Relaxed structures from a DFT study of the L12 Al3Sc(111) / 3.5 Cl atoms per nm² / L12 Al3Sc(111) junction

They can include metastable forms and reference structures, such as a clean host or a free molecule. Learned potentials proposed many of the starting structures, and made any amorphous part.

The stack (Al96Cl3Sc32), relaxed in r2SCAN under constraints:
131
Lattice="10.0101 0 0 -5.005 8.669 0 0 0 37" pbc="T T F"
Al 1.668 0 6.5
Sc 6.673 0 6.5
Al -0.834 1.445 6.5
Al 4.171 1.445 6.5
Sc 1.668 2.89 6.5
Al 6.673 2.89 6.5
Al -0.834 4.335 6.5
Al 4.171 4.335 6.5
Sc -3.337 5.779 6.5
Al 1.668 5.779 6.5
Al -0.834 7.224 6.5
Al 4.171 7.224 6.5
Sc 3.337 0 8.859
Al 8.342 0 8.859
Al 0.834 1.445 8.859
Al 5.839 1.445 8.859
Sc -1.668 2.89 8.859
Al 3.337 2.89 8.859
Al 0.834 4.335 8.859
Al 5.839 4.335 8.859
Al -1.668 5.779 8.859
Sc 3.337 5.779 8.859
Al -4.171 7.224 8.859
Al 0.834 7.224 8.859
Al 2.506 1.439 11.225
Al 7.507 1.457 11.228
Al -0.007 2.887 11.221
Sc 5.007 2.893 11.24
Al 2.508 4.343 11.23
Al 7.5 4.339 11.232
Sc 0.001 5.779 11.239
Al 5.011 5.783 11.238
Al -2.499 7.226 11.237
Al 2.51 7.223 11.223
Al -0.003 8.662 11.217
Sc 10.005 0.001 11.262
Al -0.894 4.311 13.546
Sc 6.659 0.005 13.58
Al 4.171 1.426 13.56
Al 9.151 1.447 13.632
Sc 1.656 2.892 13.587
Al 6.642 2.889 13.626
Al 4.172 4.36 13.607
Al 1.692 5.797 13.591
Al -0.816 7.204 13.602
Al 4.16 7.222 13.629
Al -3.304 8.65 13.58
Sc -3.335 5.786 13.662
Al 3.441 2.819 15.793
Al 0.73 4.436 15.764
Al 0.866 1.371 15.87
Sc -1.604 8.649 15.949
Al 5.862 1.465 16.023
Sc 8.307 2.928 16
Sc 3.33 5.778 16.048
Al 0.876 7.254 15.976
Al 3.332 8.651 15.951
Al 5.815 4.393 16.072
Al -1.647 5.786 16.052
Al -4.184 7.327 16.096
Cl 1.899 4.297 17.802
Cl -0.136 1.939 17.994
Al 5.134 0.017 18.362
Al 7.495 1.453 18.398
Sc 4.999 2.965 18.433
Al -2.504 4.475 18.433
Sc 0.034 5.904 18.417
Al 5.032 5.951 18.44
Al -2.541 7.263 18.364
Al 2.655 7.429 18.397
Cl 2.751 1.675 18.959
Sc 6.697 0.15 20.803
Al 6.757 3.042 20.79
Al -0.775 4.482 20.809
Al 4.209 4.529 20.831
Sc -3.287 5.933 20.828
Al -0.838 7.425 20.787
Al 4.222 7.399 20.763
Al -0.762 1.552 20.91
Sc 1.737 3.072 20.856
Al 1.698 5.942 20.857
Al 1.599 0.103 20.966
Al 4.32 1.659 21.01
Sc 3.382 0.169 23.222
Al 8.398 0.168 23.204
Al 5.917 1.597 23.249
Sc -1.624 3.068 23.223
Al 3.38 3.07 23.241
Al 0.877 4.502 23.228
Al 5.871 4.491 23.192
Al -1.611 5.949 23.187
Sc 3.371 5.944 23.226
Al -4.132 7.37 23.232
Al 0.874 7.379 23.192
Al 0.882 1.629 23.256
Sc 0.041 0.162 25.587
Al 5.049 0.168 25.598
Al 2.544 1.617 25.599
Al 7.555 1.608 25.593
Al 0.048 3.058 25.599
Sc 5.054 3.061 25.582
Al -2.458 4.506 25.591
Al 2.54 4.498 25.599
Al 5.048 5.944 25.595
Sc 0.04 5.953 25.575
Al -2.462 7.387 25.591
Al 2.541 7.392 25.59
Al 1.713 0.167 27.964
Sc 6.718 0.167 27.964
Al -0.79 1.611 27.964
Al 4.215 1.611 27.964
Sc 1.713 3.056 27.964
Al 6.718 3.056 27.964
Al -0.79 4.501 27.964
Al 4.215 4.501 27.964
Sc -3.292 5.946 27.964
Al 1.713 5.946 27.964
Al -0.79 7.391 27.964
Al 4.215 7.391 27.964
Sc 3.381 0.167 30.324
Al 8.386 0.167 30.324
Al 0.879 1.611 30.324
Al 5.884 1.611 30.324
Sc -1.624 3.056 30.324
Al 3.381 3.056 30.324
Al 0.879 4.501 30.324
Al 5.884 4.501 30.324
Al -1.624 5.946 30.324
Sc 3.381 5.946 30.324
Al -4.126 7.391 30.324
Al 0.879 7.391 30.324

The stack (Al96Cl3Sc32), relaxed in r2SCAN under constraints:
131
Lattice="10.0101 0 0 -5.005 8.669 0 0 0 37" pbc="T T F"
Al 1.668 0 6.5
Sc 6.673 0 6.5
Al -0.834 1.445 6.5
Al 4.171 1.445 6.5
Sc 1.668 2.89 6.5
Al 6.673 2.89 6.5
Al -0.834 4.335 6.5
Al 4.171 4.335 6.5
Sc -3.337 5.779 6.5
Al 1.668 5.779 6.5
Al -0.834 7.224 6.5
Al 4.171 7.224 6.5
Sc 3.337 0 8.859
Al 8.342 0 8.859
Al 0.834 1.445 8.859
Al 5.839 1.445 8.859
Sc -1.668 2.89 8.859
Al 3.337 2.89 8.859
Al 0.834 4.335 8.859
Al 5.839 4.335 8.859
Al -1.668 5.779 8.859
Sc 3.337 5.779 8.859
Al -4.171 7.224 8.859
Al 0.834 7.224 8.859
Sc 0.003 0.007 11.235
Al 2.505 1.445 11.229
Al 7.513 1.444 11.227
Al -0.002 2.894 11.23
Sc 5.006 2.881 11.238
Al 2.506 4.344 11.228
Al 7.505 4.334 11.227
Al 4.999 5.779 11.23
Al -2.502 7.229 11.234
Al 2.508 7.214 11.23
Al 0.002 8.664 11.227
Sc -0.006 5.781 11.252
Al 1.669 0.002 13.61
Sc 6.673 0.001 13.591
Al 9.181 1.429 13.619
Al 4.177 1.458 13.616
Sc 1.667 2.892 13.592
Al 6.677 2.884 13.597
Al -0.824 4.34 13.624
Al 4.159 4.339 13.575
Sc -3.325 5.778 13.603
Al 1.672 5.781 13.603
Al -0.817 7.216 13.636
Al 4.162 7.206 13.577
Al 5.816 4.268 15.838
Al 3.33 2.873 15.948
Al 0.815 4.333 15.928
Al -4.185 7.301 15.896
Al 3.405 8.662 15.935
Sc 3.372 0.013 15.985
Al 0.83 1.405 16.041
Al 5.876 1.446 16.017
Sc -1.663 2.907 15.998
Sc 3.307 5.726 16.037
Al 0.876 7.241 15.997
Al -1.669 5.811 16.059
Al 5.115 0.108 18.36
Al 2.486 1.433 18.363
Al 7.59 1.598 18.415
Al 0.071 2.765 18.382
Sc 4.969 3.126 18.395
Al -2.241 4.314 18.416
Sc 0.214 5.798 18.411
Al -2.261 7.41 18.439
Cl 5.722 5.746 18.514
Cl 2.755 4.941 18.6
Cl 3.551 7.921 18.842
Al 1.727 0.108 20.75
Al 4.236 1.559 20.733
Sc 1.794 3.039 20.745
Sc 6.762 0.117 20.798
Al 6.787 2.976 20.798
Al -0.696 4.432 20.808
Al -0.703 7.338 20.771
Al -0.714 1.613 20.852
Sc -3.187 5.873 20.863
Al 1.682 5.928 21.041
Al 4.372 7.43 20.996
Al 4.346 4.379 21.078
Sc 3.453 0.132 23.17
Al 8.439 0.165 23.195
Al 0.951 1.589 23.187
Al 5.945 1.604 23.178
Sc -1.558 3.049 23.227
Al 3.423 3.005 23.236
Al 0.953 4.447 23.244
Al -1.512 5.914 23.203
Sc 3.451 5.926 23.225
Al 0.944 7.395 23.246
Al 5.982 4.479 23.266
Al -4.007 7.342 23.254
Sc 0.112 0.142 25.559
Al 5.114 0.138 25.585
Al 2.613 1.58 25.583
Al 7.617 1.579 25.59
Al 0.121 3.025 25.591
Sc 5.124 3.018 25.582
Al -2.383 4.478 25.6
Al 2.614 4.465 25.589
Sc 0.11 5.92 25.59
Al 5.123 5.915 25.6
Al -2.388 7.36 25.587
Al 2.611 7.371 25.589
Al 1.784 0.136 27.96
Sc 6.789 0.136 27.96
Al -0.718 1.581 27.96
Al 4.287 1.581 27.96
Sc 1.784 3.026 27.96
Al 6.789 3.026 27.96
Al -0.718 4.471 27.96
Al 4.287 4.471 27.96
Sc -3.221 5.916 27.96
Al 1.784 5.916 27.96
Al -0.718 7.361 27.96
Al 4.287 7.361 27.96
Sc 3.453 0.136 30.32
Al 8.458 0.136 30.32
Al 0.95 1.581 30.32
Al 5.955 1.581 30.32
Sc -1.552 3.026 30.32
Al 3.453 3.026 30.32
Al 0.95 4.471 30.32
Al 5.955 4.471 30.32
Al -1.552 5.916 30.32
Sc 3.453 5.916 30.32
Al -4.055 7.361 30.32
Al 0.95 7.361 30.32

The stack (Al96Cl3Sc32), relaxed in r2SCAN under constraints:
131
Lattice="10.0101 0 0 -5.005 8.669 0 0 0 37" pbc="T T F"
Al 1.668 0 6.5
Sc 6.673 0 6.5
Al -0.834 1.445 6.5
Al 4.171 1.445 6.5
Sc 1.668 2.89 6.5
Al 6.673 2.89 6.5
Al -0.834 4.335 6.5
Al 4.171 4.335 6.5
Sc -3.337 5.779 6.5
Al 1.668 5.779 6.5
Al -0.834 7.224 6.5
Al 4.171 7.224 6.5
Sc 3.337 0 8.859
Al 8.342 0 8.859
Al 0.834 1.445 8.859
Al 5.839 1.445 8.859
Sc -1.668 2.89 8.859
Al 3.337 2.89 8.859
Al 0.834 4.335 8.859
Al 5.839 4.335 8.859
Al -1.668 5.779 8.859
Sc 3.337 5.779 8.859
Al -4.171 7.224 8.859
Al 0.834 7.224 8.859
Sc 0.008 0.001 11.245
Al 4.992 0 11.227
Al 2.499 1.441 11.232
Al 7.516 1.453 11.218
Al -0.005 2.895 11.225
Al -2.499 4.335 11.231
Al 2.506 4.334 11.227
Sc -0.006 5.778 11.233
Al 5.008 5.774 11.233
Al -2.506 7.221 11.239
Al 2.505 7.218 11.225
Sc 5.002 2.888 11.259
Al 1.658 0.005 13.644
Sc 6.663 0.01 13.563
Al 4.146 1.444 13.633
Al -0.83 1.461 13.582
Sc 1.648 2.895 13.609
Al 6.726 2.926 13.56
Al 4.169 4.332 13.617
Al -0.817 4.369 13.62
Al 1.675 5.774 13.568
Al -0.855 7.233 13.594
Al 4.174 7.214 13.59
Sc -3.336 5.783 13.656
Al 5.862 1.565 15.821
Al 0.829 7.13 15.804
Al 3.368 8.643 15.805
Al 0.855 1.414 16.029
Sc -1.615 2.917 15.979
Al 3.323 2.902 15.984
Al 0.872 4.347 16.015
Al -1.658 5.806 16.046
Sc 3.336 5.776 15.978
Sc -1.651 8.651 16.039
Al 5.832 4.277 16.082
Al 5.815 7.2 16.075
Cl 5.149 0.944 17.887
Al 2.407 1.468 18.435
Cl 8.003 1.884 18.385
Al 0.234 2.998 18.403
Al 2.677 4.172 18.364
Al -2.573 4.565 18.395
Al 5.055 5.687 18.379
Sc 0.087 5.861 18.401
Al -2.6 7.227 18.433
Sc 4.754 8.655 18.422
Cl 2.193 7.477 18.905
Al 3.324 2.828 20.719
Al 5.77 4.238 20.678
Sc 3.256 5.79 20.735
Al 5.748 7.175 20.744
Al 0.78 1.433 20.791
Sc 8.302 2.881 20.811
Al 0.796 4.342 20.78
Al -1.717 5.774 20.758
Al 5.718 1.458 20.937
Sc -1.789 8.627 20.881
Al 0.662 7.227 20.998
Al 8.38 0.036 21.097
Sc 6.6 5.765 23.146
Al 4.086 1.431 23.22
Sc 1.604 2.887 23.166
Al 6.609 2.887 23.204
Al -0.89 4.349 23.172
Al 4.107 4.315 23.153
Al 1.614 5.757 23.202
Al -0.944 7.223 23.248
Al 4.099 7.172 23.228
Al -3.458 8.658 23.191
Al 9.109 1.489 23.266
Sc 1.596 8.652 23.253
Al 2.424 1.439 25.576
Al 7.437 1.449 25.589
Al -0.07 2.89 25.581
Sc 4.929 2.888 25.561
Al 2.433 4.329 25.569
Al 7.436 4.325 25.567
Sc -0.075 5.77 25.565
Al 4.935 5.764 25.574
Al -2.586 7.212 25.576
Al 2.435 7.205 25.585
Al -0.084 8.663 25.59
Sc 4.932 8.66 25.575
Al 0.758 1.438 27.949
Al 5.763 1.438 27.949
Al 3.26 2.883 27.949
Sc 8.266 2.883 27.949
Al 0.758 4.328 27.949
Al 5.763 4.328 27.949
Al -1.745 5.772 27.949
Sc 3.26 5.772 27.949
Al 0.758 7.217 27.949
Al 5.763 7.217 27.949
Sc -1.745 8.662 27.949
Al 3.26 8.662 27.949
Al 4.095 1.438 30.308
Al 9.1 1.438 30.308
Sc 1.592 2.883 30.308
Al 6.597 2.883 30.308
Al -0.91 4.328 30.308
Al 4.095 4.328 30.308
Al 1.592 5.772 30.308
Sc 6.597 5.772 30.308
Al -0.91 7.217 30.308
Al 4.095 7.217 30.308
Al -3.413 8.662 30.308
Sc 1.592 8.662 30.308

The stack (Al96Cl3Sc32), relaxed in r2SCAN under constraints:
131
Lattice="10.0101 0 0 -5.005 8.669 0 0 0 37" pbc="T T F"
Al 1.668 0 6.5
Sc 6.673 0 6.5
Al -0.834 1.445 6.5
Al 4.171 1.445 6.5
Sc 1.668 2.89 6.5
Al 6.673 2.89 6.5
Al -0.834 4.335 6.5
Al 4.171 4.335 6.5
Sc -3.337 5.779 6.5
Al 1.668 5.779 6.5
Al -0.834 7.224 6.5
Al 4.171 7.224 6.5
Sc 3.337 0 8.859
Al 8.342 0 8.859
Al 0.834 1.445 8.859
Al 5.839 1.445 8.859
Sc -1.668 2.89 8.859
Al 3.337 2.89 8.859
Al 0.834 4.335 8.859
Al 5.839 4.335 8.859
Al -1.668 5.779 8.859
Sc 3.337 5.779 8.859
Al -4.171 7.224 8.859
Al 0.834 7.224 8.859
Al 2.511 1.433 11.223
Al 7.507 1.446 11.232
Al -0.01 2.889 11.222
Sc 5.013 2.889 11.235
Al 2.509 4.342 11.222
Al 7.504 4.334 11.229
Sc -0.002 5.785 11.235
Al 5.008 5.784 11.231
Al -2.498 7.223 11.232
Al 2.509 7.226 11.231
Al 0.005 8.665 11.227
Sc 5.004 8.664 11.247
Al 4.182 1.405 13.565
Al 9.142 1.461 13.588
Sc 1.67 2.886 13.564
Al 6.645 2.887 13.638
Al -0.87 4.322 13.565
Al 4.178 4.368 13.573
Sc -3.334 5.776 13.632
Al 1.697 5.799 13.572
Al -0.818 7.195 13.638
Al -3.3 8.646 13.587
Sc 1.67 8.666 13.631
Al 4.185 7.244 13.655
Al 3.435 2.874 15.73
Al 0.777 4.413 15.727
Al 0.788 1.353 15.796
Sc 3.366 0.008 16.023
Al 5.846 1.436 16.028
Sc -1.67 2.915 16.022
Al 5.807 4.359 16.032
Sc 3.321 5.744 16.048
Al -1.672 5.776 16.03
Al 0.879 7.204 16.032
Al 8.389 0.023 16.066
Al -4.166 7.273 16.07
Cl 2.56 1.181 18.372
Al 7.378 1.362 18.369
Cl -0.243 2.784 18.364
Sc 4.757 2.868 18.371
Cl 2.469 4.263 18.381
Al 7.284 4.435 18.37
Sc 0.118 5.541 18.37
Al 5.107 5.983 18.37
Al -2.498 7.067 18.37
Al 2.638 7.407 18.37
Al 0.208 8.515 18.37
Sc 3.371 0.007 20.718
Al 8.394 0.023 20.672
Al 5.851 1.435 20.712
Sc -1.665 2.914 20.716
Al 5.811 4.359 20.709
Sc 3.325 5.744 20.693
Al -1.668 5.775 20.71
Al 0.883 7.203 20.707
Al -4.162 7.273 20.671
Al 0.793 1.354 20.943
Al 3.444 2.872 21.014
Al 0.78 4.411 21.013
Al 6.652 2.886 23.101
Sc -3.328 5.775 23.108
Al -0.812 7.195 23.102
Al 4.192 7.244 23.085
Sc 1.676 8.665 23.108
Al 4.189 1.404 23.176
Al 9.149 1.461 23.152
Sc 1.677 2.885 23.176
Al -0.864 4.32 23.175
Al 4.185 4.368 23.168
Al 1.704 5.798 23.168
Al -3.294 8.645 23.152
Al 2.519 1.432 25.517
Al 7.515 1.445 25.508
Al -0.002 2.888 25.518
Sc 5.021 2.889 25.506
Al -2.498 4.333 25.511
Al 2.517 4.341 25.518
Sc 0.006 5.785 25.505
Al 5.016 5.784 25.51
Al -2.49 7.223 25.508
Al 2.517 7.226 25.509
Sc -4.998 8.663 25.493
Al 0.014 8.664 25.513
Al 0.844 1.444 27.881
Al 5.849 1.444 27.881
Sc -1.659 2.889 27.881
Al 3.346 2.889 27.881
Al 0.844 4.334 27.881
Al 5.849 4.334 27.881
Al -1.659 5.778 27.881
Sc 3.346 5.778 27.881
Al -4.161 7.223 27.881
Al 0.844 7.223 27.881
Sc -1.659 8.668 27.881
Al 3.346 8.668 27.881
Al -0.824 1.444 30.24
Al 4.181 1.444 30.24
Sc 1.678 2.889 30.24
Al 6.683 2.889 30.24
Al -0.824 4.334 30.24
Al 4.181 4.334 30.24
Sc -3.327 5.778 30.24
Al 1.678 5.778 30.24
Al -0.824 7.223 30.24
Al 4.181 7.223 30.24
Al -3.327 8.668 30.24
Sc 1.678 8.668 30.24

The stack (Al96Cl3Sc32), relaxed in r2SCAN under constraints:
131
Lattice="10.0101 0 0 -5.005 8.669 0 0 0 37" pbc="T T F"
Al 1.668 0 6.5
Sc 6.673 0 6.5
Al -0.834 1.445 6.5
Al 4.171 1.445 6.5
Sc 1.668 2.89 6.5
Al 6.673 2.89 6.5
Al -0.834 4.335 6.5
Al 4.171 4.335 6.5
Sc -3.337 5.779 6.5
Al 1.668 5.779 6.5
Al -0.834 7.224 6.5
Al 4.171 7.224 6.5
Sc 3.337 0 8.859
Al 8.342 0 8.859
Al 0.834 1.445 8.859
Al 5.839 1.445 8.859
Sc -1.668 2.89 8.859
Al 3.337 2.89 8.859
Al 0.834 4.335 8.859
Al 5.839 4.335 8.859
Al -1.668 5.779 8.859
Sc 3.337 5.779 8.859
Al -4.171 7.224 8.859
Al 0.834 7.224 8.859
Al 2.508 1.435 11.228
Al 7.509 1.443 11.235
Al -0.002 2.887 11.217
Sc 5.005 2.889 11.243
Al 2.511 4.348 11.23
Al 7.498 4.337 11.219
Sc -0.001 5.787 11.231
Al 5 5.782 11.241
Al -2.5 7.223 11.234
Al 2.51 7.228 11.238
Al 0.009 8.666 11.235
Sc 5.006 8.659 11.242
Al -0.869 4.326 13.537
Al 4.177 1.42 13.583
Al 9.178 1.436 13.58
Sc 1.674 2.897 13.573
Al 6.639 2.892 13.609
Al 4.17 4.357 13.617
Al 1.716 5.812 13.576
Sc 6.669 5.775 13.631
Al -0.806 7.19 13.625
Al -3.318 8.655 13.589
Sc 6.684 0.009 13.655
Al 4.182 7.232 13.653
Al 0.771 4.453 15.705
Al 0.854 1.361 15.847
Al 3.356 2.799 15.863
Sc 8.307 2.898 15.903
Al 5.813 1.473 16.037
Al 5.824 4.357 16.049
Al -1.652 5.8 16.004
Sc -1.609 8.638 15.97
Al 8.425 0.032 16.089
Sc 3.348 5.758 16.116
Al 0.903 7.241 16.096
Al -4.131 7.281 16.097
Cl -0.698 3.207 18.165
Cl 2.349 3.802 18.175
Al 7.311 1.321 18.369
Sc 4.883 2.97 18.448
Al 7.341 4.472 18.384
Sc 0.213 5.646 18.432
Al -2.411 7.162 18.382
Al 4.896 0.002 18.475
Al 5.061 6.019 18.506
Al 2.68 7.331 18.492
Cl 0.978 1.091 19.111
Al 6.88 2.916 20.745
Sc 1.855 2.973 20.713
Sc 6.756 0.04 20.843
Al -0.746 7.279 20.802
Al 4.249 1.418 20.851
Al -0.773 1.498 20.947
Al 4.272 4.485 20.898
Sc -3.194 5.777 20.857
Al 1.867 5.844 20.877
Al 4.298 7.291 20.852
Al -3.144 8.61 20.948
Al -0.7 4.326 20.974
Sc 0.13 0.03 23.241
Al 5.116 0.054 23.206
Al 2.631 1.5 23.176
Al 7.627 1.465 23.241
Al 0.168 2.93 23.212
Sc 5.163 2.928 23.207
Al -2.354 4.365 23.231
Al 2.63 4.363 23.204
Al 5.129 5.809 23.216
Al 2.63 7.256 23.208
Sc 0.125 5.844 23.267
Al -2.385 7.228 23.263
Sc 3.463 0.042 25.563
Al 8.47 0.038 25.6
Al 0.973 1.494 25.594
Al 5.968 1.482 25.589
Sc -1.535 2.923 25.576
Al 3.464 2.93 25.585
Al 0.971 4.363 25.598
Al 5.968 4.372 25.593
Al -1.544 5.815 25.603
Sc 3.462 5.819 25.568
Al -4.041 7.258 25.604
Al 0.966 7.272 25.601
Al 1.797 0.038 27.964
Sc 6.802 0.038 27.964
Al -0.705 1.483 27.964
Al 4.3 1.483 27.964
Sc 1.797 2.928 27.964
Al 6.802 2.928 27.964
Al -0.705 4.372 27.964
Al 4.3 4.372 27.964
Sc -3.208 5.817 27.964
Al 1.797 5.817 27.964
Al -0.705 7.262 27.964
Al 4.3 7.262 27.964
Sc 0.129 0.038 30.324
Al 5.134 0.038 30.324
Al 2.631 1.483 30.324
Al 7.636 1.483 30.324
Al 0.129 2.928 30.324
Sc 5.134 2.928 30.324
Al -2.374 4.372 30.324
Al 2.631 4.372 30.324
Sc 0.129 5.817 30.324
Al 5.134 5.817 30.324
Al -2.374 7.262 30.324
Al 2.631 7.262 30.324

The stack (Al93Cl3Sc31), relaxed in r2SCAN under constraints:
127
Lattice="10.0101 0 0 -5.005 8.669 0 0 0 37" pbc="T T F"
Al 1.668 0 6.5
Sc 6.673 0 6.5
Al -0.834 1.445 6.5
Al 4.171 1.445 6.5
Sc 1.668 2.89 6.5
Al 6.673 2.89 6.5
Al -0.834 4.335 6.5
Al 4.171 4.335 6.5
Sc -3.337 5.779 6.5
Al 1.668 5.779 6.5
Al -0.834 7.224 6.5
Al 4.171 7.224 6.5
Sc 3.337 0 8.859
Al 8.342 0 8.859
Al 0.834 1.445 8.859
Al 5.839 1.445 8.859
Sc -1.668 2.89 8.859
Al 3.337 2.89 8.859
Al 0.834 4.335 8.859
Al 5.839 4.335 8.859
Al -1.668 5.779 8.859
Sc 3.337 5.779 8.859
Al -4.171 7.224 8.859
Al 0.834 7.224 8.859
Sc 0.004 0.001 11.242
Al 5.007 0.001 11.224
Al 2.506 1.449 11.227
Al 7.511 1.45 11.232
Al 0.003 2.891 11.226
Sc 5.004 2.894 11.248
Al 2.511 4.35 11.237
Al 7.502 4.337 11.22
Sc -0.002 5.777 11.233
Al 4.993 5.782 11.239
Al -2.507 7.223 11.226
Al 2.506 7.221 11.231
Sc 6.669 0.014 13.592
Al 9.189 1.419 13.619
Al 4.173 1.471 13.608
Sc 1.678 2.886 13.593
Al 6.66 2.897 13.612
Al -0.821 4.332 13.591
Al 4.171 4.344 13.65
Al 1.686 5.78 13.589
Sc 6.679 5.765 13.6
Al -0.832 7.208 13.593
Al 4.163 7.208 13.605
Al -3.353 8.653 13.613
Sc -1.651 2.901 15.932
Al 0.843 4.323 15.933
Al 0.792 7.226 15.882
Sc -1.655 8.665 15.925
Al 8.405 0.018 15.971
Al 0.838 1.404 16.009
Al 5.841 1.497 15.978
Al 3.334 2.924 16.022
Al -1.685 5.758 15.969
Al 5.798 7.261 15.977
Al 5.814 4.398 16.095
Sc 3.269 5.813 16.109
Al 5.032 0.019 18.251
Al 2.514 1.294 18.328
Al 7.634 1.399 18.271
Al 0.084 2.815 18.307
Sc 0.184 5.749 18.282
Al -2.371 7.163 18.271
Al -2.412 4.21 18.413
Sc 4.938 2.939 18.469
Cl 2.578 6.522 18.637
Cl 5.662 6.947 19.453
Cl 3.798 4.459 20.289
Sc 1.841 8.299 20.438
Al -0.735 1.31 20.505
Al 6.866 2.737 20.646
Sc 1.902 2.797 20.623
Al -0.697 4.167 20.607
Al -0.805 7.033 20.585
Al -3.164 8.541 20.645
Al 4.361 1.171 20.663
Sc 3.49 5.427 22.816
Al 3.537 8.336 22.821
Al 6.042 1.145 22.933
Al 0.966 1.164 22.938
Al 6.05 4.104 22.949
Al -1.549 5.527 22.902
Al 1.024 6.93 22.895
Al 6.012 6.891 22.935
Sc -1.491 2.623 22.984
Al 3.474 2.573 23.034
Al 0.989 4.071 22.978
Sc -1.507 8.407 22.988
Al 7.662 1.147 25.308
Al 2.648 1.179 25.324
Al 0.166 2.627 25.326
Sc 5.171 2.603 25.314
Al 2.667 4.07 25.331
Al 7.647 4.084 25.301
Sc 0.16 5.511 25.313
Al 5.148 5.506 25.321
Al -2.37 6.935 25.304
Al 2.667 6.948 25.277
Al 0.186 8.378 25.311
Sc 5.151 8.402 25.305
Al -0.674 1.166 27.692
Al 4.331 1.166 27.692
Sc 1.829 2.611 27.692
Al 6.834 2.611 27.692
Al -0.674 4.056 27.692
Al 4.331 4.056 27.692
Sc -3.176 5.501 27.692
Al 1.829 5.501 27.692
Al -0.674 6.946 27.692
Al 4.331 6.946 27.692
Al -3.176 8.391 27.692
Sc 1.829 8.391 27.692
Al 0.995 1.166 30.051
Al 6 1.166 30.051
Sc -1.508 2.611 30.051
Al 3.497 2.611 30.051
Al 0.995 4.056 30.051
Al 6 4.056 30.051
Al -1.508 5.501 30.051
Sc 3.497 5.501 30.051
Al -4.01 6.946 30.051
Al 0.995 6.946 30.051
Sc -1.508 8.391 30.051
Al 3.497 8.391 30.051

The stack (Al87Cl3Sc29), relaxed in r2SCAN under constraints:
119
Lattice="10.0101 0 0 -5.005 8.669 0 0 0 37" pbc="T T F"
Al 1.668 0 6.5
Sc 6.673 0 6.5
Al -0.834 1.445 6.5
Al 4.171 1.445 6.5
Sc 1.668 2.89 6.5
Al 6.673 2.89 6.5
Al -0.834 4.335 6.5
Al 4.171 4.335 6.5
Sc -3.337 5.779 6.5
Al 1.668 5.779 6.5
Al -0.834 7.224 6.5
Al 4.171 7.224 6.5
Sc 3.337 0 8.859
Al 8.342 0 8.859
Al 0.834 1.445 8.859
Al 5.839 1.445 8.859
Sc -1.668 2.89 8.859
Al 3.337 2.89 8.859
Al 0.834 4.335 8.859
Al 5.839 4.335 8.859
Al -1.668 5.779 8.859
Sc 3.337 5.779 8.859
Al -4.171 7.224 8.859
Al 0.834 7.224 8.859
Al 2.506 1.43 11.214
Al 7.506 1.462 11.248
Al 0.001 2.881 11.202
Sc 4.988 2.889 11.213
Al 2.511 4.341 11.189
Al 7.484 4.351 11.233
Sc 0.003 5.78 11.246
Al 2.517 7.241 11.234
Sc 0.005 0.017 11.286
Al 4.997 5.786 11.268
Al -2.503 7.238 11.258
Al -0.026 8.664 11.257
Al 4.195 1.428 13.546
Al -0.852 4.241 13.464
Al 1.752 5.803 13.474
Sc 1.712 2.872 13.574
Al 6.679 2.865 13.584
Al 4.208 4.359 13.584
Sc 1.669 8.664 13.632
Al 1.67 0.002 13.668
Sc -3.327 5.8 13.69
Al 4.169 7.249 13.673
Al -0.831 7.253 13.668
Al -0.867 1.524 13.75
Al 5.897 1.551 16.037
Cl 2.439 2.802 16.021
Al 5.582 4.151 16.021
Cl -2.241 4.76 15.952
Al 8.202 0.004 16.1
Sc 3.223 0.212 16.076
Al 0.45 1.477 16.136
Sc 3.193 5.7 16.053
Al 5.714 7.341 16.068
Al 0.744 7.473 16.057
Cl 0.602 5.155 16.183
Al 7.463 1.442 18.443
Al 4.977 5.715 18.405
Al -0.086 8.652 18.441
Al -2.551 7.208 18.461
Al 2.457 7.217 18.496
Sc 4.953 8.635 18.504
Al -0.114 2.848 18.568
Sc 4.947 2.837 18.552
Al 7.489 4.214 18.577
Sc -0.02 5.772 18.583
Al 2.434 1.371 18.676
Al 2.512 4.377 18.732
Al 4.122 1.424 20.947
Al 9.109 1.428 20.879
Sc 1.613 2.871 20.939
Al 6.619 2.858 20.923
Al -0.885 4.323 20.949
Al 4.137 4.318 20.937
Sc 6.62 5.753 20.864
Al -0.906 7.224 20.9
Al 4.11 7.196 20.89
Al -3.397 8.633 20.912
Sc 1.593 8.642 20.88
Al 1.616 5.771 20.956
Al 0.778 1.408 23.283
Al 5.792 1.419 23.285
Al 3.293 2.867 23.292
Sc 8.294 2.857 23.28
Al 0.786 4.316 23.296
Al 5.798 4.308 23.28
Al -1.716 5.754 23.278
Sc 3.294 5.766 23.284
Al 0.78 7.199 23.287
Al 5.792 7.195 23.277
Sc -1.719 8.641 23.279
Al 3.286 8.643 23.28
Al 2.456 1.421 25.657
Al 7.461 1.421 25.657
Al -0.047 2.866 25.657
Sc 4.958 2.866 25.657
Al 2.456 4.311 25.657
Al 7.461 4.311 25.657
Sc -0.047 5.755 25.657
Al 4.958 5.755 25.657
Al -2.549 7.2 25.657
Al 2.456 7.2 25.657
Al -0.047 8.645 25.657
Sc 4.958 8.645 25.657
Al 4.124 1.421 28.016
Al 9.129 1.421 28.016
Sc 1.622 2.866 28.016
Al 6.627 2.866 28.016
Al -0.881 4.311 28.016
Al 4.124 4.311 28.016
Al 1.622 5.755 28.016
Sc 6.627 5.755 28.016
Al -0.881 7.2 28.016
Al 4.124 7.2 28.016
Al -3.383 8.645 28.016
Sc 1.622 8.645 28.016
